Relaxed surfaces of BaLaY4O8 (P21/m)

Miller indices refer to the conventional cell with roughly a = 10.1 Å, b = 3.4 Å, c = 11.9 Å, beta = 90.5°. A slab's termination, or an adsorbate's site, needn't be the most stable one. Unless it was free, the lattice is the bulk crystal's, which may come from another functional.

A (100) slab with Ba2O2 beyond the crystal's formula (8 Ba, 6 La, 50 O and 24 Y atoms), relaxed in r2SCAN:
88
Lattice="3.4157 0 0 0 24.2502 0 0 0 31.858" pbc="T T F"
Ba 0.854 4.184 8.082
O 0.854 8.711 8.15
Ba 0.854 16.291 8.067
La 2.562 10.132 8.357
O 2.562 2.446 8.918
O 2.562 14.596 9.075
O 2.562 5.805 9.492
O 2.562 17.82 9.532
Y 0.854 7.362 9.938
O 0.854 11.247 9.997
Y 0.854 19.403 10.013
Y 0.854 1.432 10.062
Y 0.854 13.575 10.126
O 0.854 23.521 10.107
O 2.562 8.732 10.579
O 2.562 20.641 10.64
O 0.854 3.344 11.344
Y 2.562 22.889 11.283
O 0.854 15.378 11.474
Y 2.562 4.709 11.579
Y 2.562 10.828 11.633
Y 2.562 16.765 11.607
O 2.562 0.979 11.697
O 2.562 13.017 11.716
O 0.854 18.336 11.945
O 0.854 6.28 11.967
O 0.854 22.255 12.911
O 0.854 10.166 12.98
Ba 2.562 7.893 13.303
Ba 2.562 20.066 13.267
La 0.854 1.895 13.36
La 0.854 14.027 13.508
O 2.562 4.008 13.779
O 2.562 16.112 13.84
O 2.562 0.336 14.656
O 2.562 12.414 14.72
Y 0.854 22.992 15.01
Y 0.854 4.744 15.157
O 0.854 7.014 15.193
Y 0.854 10.859 15.161
Y 0.854 16.871 15.2
O 0.854 19.129 15.176
O 2.562 21.743 15.811
O 2.562 9.583 15.863
O 0.854 2.626 15.995
O 0.854 14.716 16.047
Y 2.562 1.35 16.697
O 2.562 5.195 16.665
Y 2.562 7.465 16.701
O 2.562 17.33 16.682
Y 2.562 19.589 16.658
Y 2.562 13.468 16.848
O 0.854 24.045 17.138
O 0.854 11.873 17.202
O 0.854 20.348 18.018
O 0.854 8.201 18.079
La 2.562 22.433 18.35
La 2.562 10.314 18.498
Ba 0.854 4.316 18.555
Ba 0.854 16.393 18.591
O 2.562 2.044 18.878
O 2.562 14.205 18.947
O 2.562 5.93 19.891
O 2.562 18.123 19.913
O 0.854 23.442 20.142
Y 0.854 1.381 20.226
O 0.854 11.23 20.161
Y 0.854 7.5 20.279
Y 0.854 19.694 20.251
O 2.562 21.081 20.384
O 2.562 8.865 20.514
Y 0.854 13.571 20.575
O 0.854 15.819 21.218
O 0.854 3.477 21.279
Y 2.562 22.884 21.732
Y 2.562 10.777 21.796
O 2.562 12.938 21.751
Y 2.562 17.057 21.845
O 2.562 0.962 21.861
Y 2.562 4.847 21.92
O 0.854 18.64 22.326
O 0.854 6.404 22.366
O 0.854 21.863 22.783
O 0.854 9.763 22.94
La 0.854 2.078 23.501
O 2.562 3.498 23.708
Ba 2.562 8.025 23.776
Ba 2.562 20.168 23.791

A (100) slab (6 Ba, 6 La, 48 O and 24 Y atoms), relaxed in r2SCAN:
84
Lattice="6.8314 0 0 0 12.1251 0 0 0 31.15" pbc="T T F"
Ba 6.053 7.649 7.643
La 4.273 1.938 8.299
O 2.743 3.687 8.512
O 5.804 3.748 8.491
O 2.719 0.242 9.32
O 5.825 0.28 9.371
Y 0.867 4.356 9.533
O 0.692 6.85 9.516
O 4.374 7.04 9.557
Y 0.834 11.004 9.629
Y 4.274 4.787 9.704
Y 4.29 10.777 9.757
O 2.482 9.703 10.488
O 6.056 9.651 10.547
O 4.262 2.555 10.69
Y 2.468 7.458 10.747
O 0.864 2.644 10.932
O 2.534 5.236 11.094
Y 5.969 7.381 11.141
O 5.932 5.151 11.221
Y 2.552 1.281 11.355
Y 5.989 1.315 11.367
O 0.845 11.868 11.722
O 4.274 11.8 11.823
O 0.893 8.065 12.52
O 4.242 8.153 12.521
La 2.562 10.134 12.924
La 5.984 10.204 12.943
Ba 4.243 4.243 13.033
Ba 0.86 4.304 12.985
O 2.577 2.003 13.513
O 5.959 2.026 13.528
O 2.572 5.815 14.413
O 5.965 5.837 14.382
Y 0.862 7.36 14.705
Y 4.264 7.372 14.69
O 0.849 11.237 14.727
O 4.277 11.215 14.76
Y 4.27 1.333 14.869
Y 0.853 1.365 14.853
O 2.555 8.775 15.148
O 5.986 8.773 15.135
O 0.846 3.352 16.015
O 4.276 3.35 16.002
Y 2.561 10.792 16.281
Y 5.978 10.76 16.297
O 2.554 0.91 16.39
O 5.982 0.888 16.423
Y 5.97 4.765 16.445
Y 2.568 4.753 16.46
O 4.26 6.31 16.737
O 0.866 6.289 16.768
O 0.872 10.099 17.622
O 4.254 10.122 17.637
Ba 2.588 7.882 18.117
La 0.847 1.921 18.207
La 4.27 1.991 18.226
Ba 5.971 7.822 18.165
O 2.589 3.972 18.628
O 5.939 4.06 18.63
O 2.557 0.326 19.327
O 5.987 0.257 19.428
Y 0.843 10.81 19.783
Y 4.279 10.844 19.795
O 0.9 6.974 19.929
Y 0.862 4.745 20.009
O 4.297 6.889 20.056
O 5.968 9.481 20.218
Y 4.363 4.667 20.402
O 2.57 9.57 20.46
O 0.775 2.474 20.603
O 4.349 2.422 20.662
Y 2.541 1.348 21.393
Y 2.558 7.339 21.446
Y 5.998 1.121 21.521
O 2.457 5.085 21.593
O 6.139 5.275 21.634
Y 5.964 7.769 21.617
O 1.006 11.845 21.779
O 4.112 11.883 21.83
O 4.089 8.438 22.638
O 1.027 8.377 22.659
La 2.558 10.187 22.851
Ba 0.779 4.476 23.507

A (100) slab with Ba2Y2O6 beyond the crystal's formula (8 Ba, 6 La, 54 O and 26 Y atoms), relaxed in r2SCAN:
94
Lattice="3.4157 0 0 0 24.2502 0 0 0 36.1394" pbc="T T F"
O 0.854 2.476 8.446
Y 2.562 1.238 8.883
O 0.854 23.937 9.396
Ba 0.854 4.265 10.146
Ba 0.854 16.342 10.249
O 0.854 20.82 10.306
La 2.562 22.331 10.447
O 2.562 2.089 10.947
O 2.562 14.576 11.054
O 2.562 17.922 11.634
O 2.562 5.71 11.711
Y 0.854 19.535 12.074
Y 0.854 7.3 12.166
Y 0.854 13.565 12.195
Y 0.854 1.348 12.258
O 0.854 11.402 12.261
O 0.854 23.344 12.301
O 2.562 8.525 12.811
O 2.562 20.828 12.802
O 0.854 3.275 13.436
Y 2.562 10.775 13.439
O 0.854 15.465 13.475
Y 2.562 16.843 13.713
Y 2.562 4.671 13.75
O 2.562 13.111 13.843
Y 2.562 22.915 13.804
O 2.562 0.914 13.855
O 0.854 6.217 14.118
O 0.854 18.38 14.138
O 0.854 10.135 15.067
O 0.854 22.264 15.175
Ba 2.562 7.957 15.424
Ba 2.562 19.993 15.449
La 0.854 14.018 15.495
La 0.854 1.894 15.621
O 2.562 3.954 15.95
O 2.562 16.117 15.915
O 2.562 0.295 16.846
O 2.562 12.45 16.79
Y 0.854 10.867 17.166
Y 0.854 4.744 17.327
O 0.854 7.011 17.341
Y 0.854 16.872 17.284
Y 0.854 22.973 17.315
O 0.854 19.145 17.356
O 2.562 9.615 17.974
O 2.562 21.722 18.046
O 0.854 14.738 18.093
O 0.854 2.594 18.166
O 2.562 5.198 18.798
Y 2.562 7.465 18.812
Y 2.562 13.486 18.825
O 2.562 17.315 18.784
Y 2.562 19.587 18.855
Y 2.562 1.342 18.973
O 0.854 11.914 19.294
O 0.854 24.01 19.35
O 0.854 8.255 20.19
O 0.854 20.343 20.224
La 2.562 10.315 20.518
La 2.562 22.442 20.644
Ba 0.854 4.252 20.715
Ba 0.854 16.466 20.691
O 2.562 14.196 20.964
O 2.562 2.075 21.072
O 2.562 5.992 22.021
O 2.562 18.079 22.001
O 0.854 11.295 22.284
Y 0.854 13.544 22.335
O 0.854 23.348 22.297
Y 0.854 7.538 22.389
Y 0.854 19.617 22.426
Y 0.854 1.434 22.701
O 2.562 8.934 22.703
O 2.562 20.995 22.664
O 0.854 3.685 23.328
O 0.854 15.632 23.337
O 2.562 13.115 23.839
O 2.562 0.807 23.879
Y 2.562 10.861 23.881
Y 2.562 22.895 23.945
Y 2.562 4.909 23.974
Y 2.562 16.925 24.065
O 0.854 6.499 24.429
O 0.854 18.538 24.505
O 0.854 21.884 25.086
O 0.854 10.12 25.192
La 0.854 14.129 25.692
O 2.562 15.64 25.833
Ba 2.562 20.117 25.89
Ba 2.562 7.945 25.993
O 2.562 12.522 26.743
Y 0.854 10.971 27.256
O 2.562 9.733 27.693

A (100) slab with BaLaY2O6 beyond the crystal's formula (4 Ba, 4 La, 30 O and 14 Y atoms), relaxed in r2SCAN:
52
Lattice="3.4157 0 0 0 12.1251 0 0 0 36.1394" pbc="T T F"
O 0.854 2.487 8.408
Y 2.562 1.242 8.861
O 0.854 11.821 9.393
Ba 0.854 4.22 10.197
O 0.854 8.681 10.287
La 2.562 10.207 10.461
O 2.562 2.077 10.914
O 2.562 5.829 11.654
Y 0.854 7.408 12.073
Y 0.854 1.329 12.223
O 0.854 11.2 12.296
O 2.562 8.714 12.804
O 0.854 3.324 13.311
Y 2.562 4.731 13.691
O 2.562 0.923 13.811
Y 2.562 10.797 13.814
O 0.854 6.232 14.145
O 0.854 10.112 15.18
Ba 2.562 7.869 15.447
La 0.854 1.94 15.55
O 2.562 3.995 15.884
O 2.562 0.264 16.804
Y 0.854 4.76 17.269
Y 0.854 10.854 17.297
O 0.854 7.029 17.367
O 0.854 2.601 18.054
O 2.562 9.608 18.086
Y 2.562 1.356 18.842
O 2.562 5.18 18.773
Y 2.562 7.449 18.87
O 0.854 11.945 19.336
O 0.854 8.215 20.255
La 2.562 10.27 20.59
Ba 0.854 4.34 20.692
O 2.562 2.097 20.96
O 2.562 5.977 21.995
Y 0.854 1.412 22.325
O 0.854 11.286 22.328
Y 0.854 7.479 22.448
O 2.562 8.885 22.828
O 0.854 3.495 23.335
O 2.562 1.009 23.843
Y 2.562 10.88 23.916
Y 2.562 4.801 24.066
O 0.854 6.38 24.485
O 0.854 10.132 25.226
La 0.854 2.003 25.679
O 2.562 3.529 25.853
Ba 2.562 7.989 25.943
O 2.562 0.388 26.746
Y 0.854 10.967 27.278
O 2.562 9.723 27.731

A (100) slab (6 Ba, 6 La, 48 O and 24 Y atoms), relaxed in r2SCAN:
84
Lattice="6.8314 0 0 0 12.1251 0 0 0 31.184" pbc="T T F"
Ba 4.314 4.142 7.81
La 6.024 10.295 8.316
O 5.872 2.183 8.58
O 2.693 2.265 8.605
O 2.668 5.82 9.266
O 5.875 5.802 9.331
Y 0.874 7.142 9.538
Y 0.881 1.633 9.587
Y 4.253 7.323 9.694
O 4.444 11.24 9.717
O 0.667 11.367 9.67
Y 4.267 1.404 9.795
O 6.027 8.808 10.108
O 2.492 8.545 10.345
Y 2.523 10.722 10.924
O 4.259 3.315 11.044
O 0.868 3.297 11.067
Y 2.564 4.696 11.246
O 2.536 0.841 11.339
Y 5.979 4.684 11.261
O 5.958 1.007 11.483
Y 5.974 10.98 11.466
O 0.836 6.24 11.61
O 4.286 6.275 11.714
O 0.903 10.209 12.606
O 4.22 10.159 12.584
Ba 2.548 7.929 12.949
Ba 5.996 7.907 12.931
La 0.874 1.893 13.054
La 4.258 1.938 13.117
O 2.564 3.986 13.472
O 5.976 3.971 13.487
O 5.978 0.262 14.315
O 2.561 0.337 14.384
Y 0.851 4.73 14.843
Y 4.272 4.767 14.832
O 0.847 7.003 14.843
Y 0.867 10.872 14.78
Y 4.252 10.853 14.755
O 4.276 7.024 14.854
O 2.554 9.599 15.52
O 5.983 9.597 15.466
O 0.849 2.612 15.718
O 4.278 2.611 15.664
O 2.556 5.186 16.33
O 5.984 5.206 16.341
Y 5.98 7.479 16.341
Y 5.964 1.337 16.404
Y 2.58 1.356 16.429
Y 2.559 7.442 16.352
O 4.271 11.872 16.8
O 0.853 11.947 16.869
O 0.855 8.238 17.697
O 4.268 8.223 17.712
La 2.574 10.271 18.067
La 5.958 10.316 18.13
Ba 4.284 4.28 18.235
Ba 0.835 4.302 18.253
O 2.611 2.05 18.6
O 5.928 2 18.578
O 2.545 5.934 19.47
O 5.995 5.969 19.574
Y 0.857 1.229 19.718
O 0.873 11.202 19.701
O 4.296 11.368 19.845
Y 0.853 7.526 19.923
Y 4.267 7.513 19.938
O 2.573 8.895 20.14
O 5.963 8.912 20.117
Y 4.309 1.487 20.26
O 4.339 3.665 20.839
O 0.804 3.402 21.076
Y 2.564 10.805 21.389
O 6.165 0.843 21.514
O 2.387 0.969 21.467
Y 2.578 4.886 21.49
Y 5.958 5.067 21.646
Y 5.95 10.577 21.597
O 0.956 6.407 21.853
O 4.163 6.389 21.918
O 4.138 9.945 22.579
O 0.959 10.026 22.604
La 0.808 1.914 22.868
Ba 2.517 8.067 23.374

A (100) slab with Ba2Y4O8 beyond the crystal's formula (4 Ba, 2 La, 24 O and 12 Y atoms), relaxed in r2SCAN:
42
Lattice="3.4157 0 0 0 12.1251 0 0 0 31.0506" pbc="T T F"
Ba 0.854 4.205 7.723
O 2.562 2.443 8.552
O 2.562 5.737 9.144
Y 0.854 7.317 9.647
Y 0.854 1.449 9.696
O 0.854 11.417 9.737
O 2.562 8.547 10.259
Y 2.562 10.785 10.919
O 0.854 3.321 11
Y 2.562 4.675 11.225
O 2.562 0.987 11.357
O 0.854 6.256 11.57
O 0.854 10.154 12.531
Ba 2.562 7.972 12.896
La 0.854 1.853 13.024
O 2.562 3.967 13.42
O 2.562 0.346 14.292
Y 0.854 10.861 14.655
Y 0.854 4.738 14.787
O 0.854 7.006 14.791
O 2.562 9.6 15.409
O 0.854 2.61 15.641
O 2.562 5.203 16.26
Y 2.562 7.471 16.264
Y 2.562 1.349 16.396
O 0.854 11.863 16.759
O 0.854 8.242 17.631
La 2.562 10.357 18.027
Ba 0.854 4.237 18.155
O 2.562 2.055 18.519
O 2.562 5.953 19.481
O 0.854 11.223 19.693
Y 0.854 7.535 19.825
Y 0.854 1.424 20.131
O 2.562 8.888 20.05
O 0.854 3.662 20.792
O 2.562 0.792 21.313
Y 2.562 4.892 21.403
Y 2.562 10.761 21.355
O 0.854 6.472 21.907
O 0.854 9.766 22.499
Ba 2.562 8.004 23.328

A (100) slab with BaLaO2 beyond the crystal's formula (4 Ba, 4 La, 26 O and 12 Y atoms), relaxed in r2SCAN:
46
Lattice="3.4157 0 0 0 12.1251 0 0 0 31.858" pbc="T T F"
Ba 0.854 4.154 8.018
O 0.854 8.689 8.123
La 2.562 10.117 8.346
O 2.562 2.496 9.052
O 2.562 5.783 9.466
Y 0.854 7.333 9.903
O 0.854 11.236 9.983
Y 0.854 1.445 10.085
O 2.562 8.716 10.561
O 0.854 3.279 11.42
Y 2.562 4.675 11.549
Y 2.562 10.824 11.609
O 2.562 0.895 11.678
O 0.854 6.238 11.933
O 0.854 10.145 12.968
Ba 2.562 7.867 13.265
La 0.854 1.934 13.44
O 2.562 4.036 13.792
O 2.562 0.281 14.684
Y 0.854 10.861 15.123
Y 0.854 4.754 15.165
O 0.854 7.016 15.177
O 2.562 9.604 15.883
O 0.854 2.605 15.975
Y 2.562 1.348 16.735
O 2.562 5.193 16.681
Y 2.562 7.455 16.693
O 0.854 11.929 17.174
O 0.854 8.174 18.066
La 2.562 10.276 18.418
Ba 0.854 4.342 18.593
O 2.562 2.065 18.89
O 2.562 5.971 19.925
Y 0.854 1.386 20.249
O 0.854 11.315 20.18
Y 0.854 7.534 20.309
O 2.562 8.931 20.438
O 0.854 3.493 21.297
Y 2.562 10.764 21.773
O 2.562 0.973 21.875
Y 2.562 4.877 21.955
O 0.854 6.426 22.392
O 0.854 9.714 22.806
La 0.854 2.092 23.512
O 2.562 3.52 23.735
Ba 2.562 8.055 23.84

A (100) slab with Ba2La2Y2O8 beyond the crystal's formula (8 Ba, 8 La, 56 O and 26 Y atoms), relaxed in r2SCAN:
98
Lattice="6.8314 0 0 0 12.1251 0 0 0 34.6036" pbc="T T F"
Y 5.978 0.953 8.139
O 0.628 11.744 8.696
O 4.492 11.753 8.707
Ba 0.857 4.234 9.499
Ba 4.267 4.235 9.501
La 2.56 10.419 9.479
O 0.962 8.71 9.556
O 4.16 8.71 9.555
La 5.976 10.098 9.752
O 5.98 2.087 10.06
O 2.561 2.342 10.316
O 2.562 5.801 10.867
O 5.978 5.78 10.872
Y 0.887 7.431 11.308
Y 4.236 7.431 11.308
Y 4.242 1.348 11.414
Y 0.883 1.351 11.42
O 0.88 11.22 11.535
O 4.244 11.219 11.537
O 5.977 8.697 12.028
O 2.562 8.632 12.176
O 0.821 3.305 12.605
O 4.303 3.305 12.6
Y 2.562 4.69 12.916
O 5.977 0.932 13.033
Y 5.978 4.738 12.957
Y 2.562 10.769 12.999
Y 5.978 10.826 13.036
O 2.563 0.927 13.051
O 0.862 6.212 13.39
O 4.262 6.213 13.389
O 0.839 10.131 14.409
O 4.285 10.132 14.408
Ba 2.562 7.851 14.691
Ba 5.977 7.882 14.67
La 0.852 1.922 14.764
La 4.271 1.923 14.76
O 2.564 3.97 15.118
O 5.976 3.976 15.139
O 2.56 0.277 16.039
O 5.979 0.279 16.028
Y 0.853 4.755 16.506
Y 4.27 4.751 16.506
Y 0.855 10.851 16.525
Y 4.269 10.852 16.525
O 0.845 7.029 16.602
O 4.278 7.023 16.607
O 0.855 2.598 17.297
O 4.269 2.6 17.298
O 2.563 9.609 17.306
O 5.977 9.611 17.307
O 2.553 5.186 17.996
O 5.986 5.18 18.001
Y 2.563 1.357 18.079
Y 5.977 1.359 18.078
Y 2.561 7.459 18.098
Y 5.978 7.455 18.097
O 0.852 11.93 18.576
O 4.272 11.933 18.565
O 0.856 8.233 19.464
O 4.267 8.239 19.485
La 2.561 10.287 19.844
La 5.979 10.287 19.839
Ba 0.854 4.327 19.934
Ba 4.269 4.359 19.913
O 2.547 2.077 20.196
O 5.992 2.078 20.195
O 2.569 5.997 21.215
O 5.97 5.997 21.214
Y 0.854 1.383 21.567
Y 4.269 1.44 21.604
Y 0.854 7.471 21.647
O 0.854 11.277 21.57
O 4.268 11.282 21.553
Y 4.269 7.519 21.688
O 2.528 8.904 22.003
O 6.01 8.904 21.999
O 4.27 3.577 22.428
O 0.854 3.512 22.576
O 2.587 0.991 23.066
O 5.951 0.989 23.068
Y 2.589 10.861 23.189
Y 5.949 10.858 23.184
Y 2.596 4.778 23.296
Y 5.944 4.778 23.295
O 0.854 6.429 23.731
O 4.27 6.408 23.736
O 4.27 9.867 24.288
O 0.852 10.122 24.543
La 0.855 2.111 24.851
O 2.671 3.499 25.048
O 5.87 3.5 25.047
La 4.272 1.79 25.124
Ba 2.564 7.975 25.102
Ba 5.974 7.975 25.105
O 2.339 0.456 25.897
O 6.203 0.466 25.908
Y 0.853 11.256 26.464
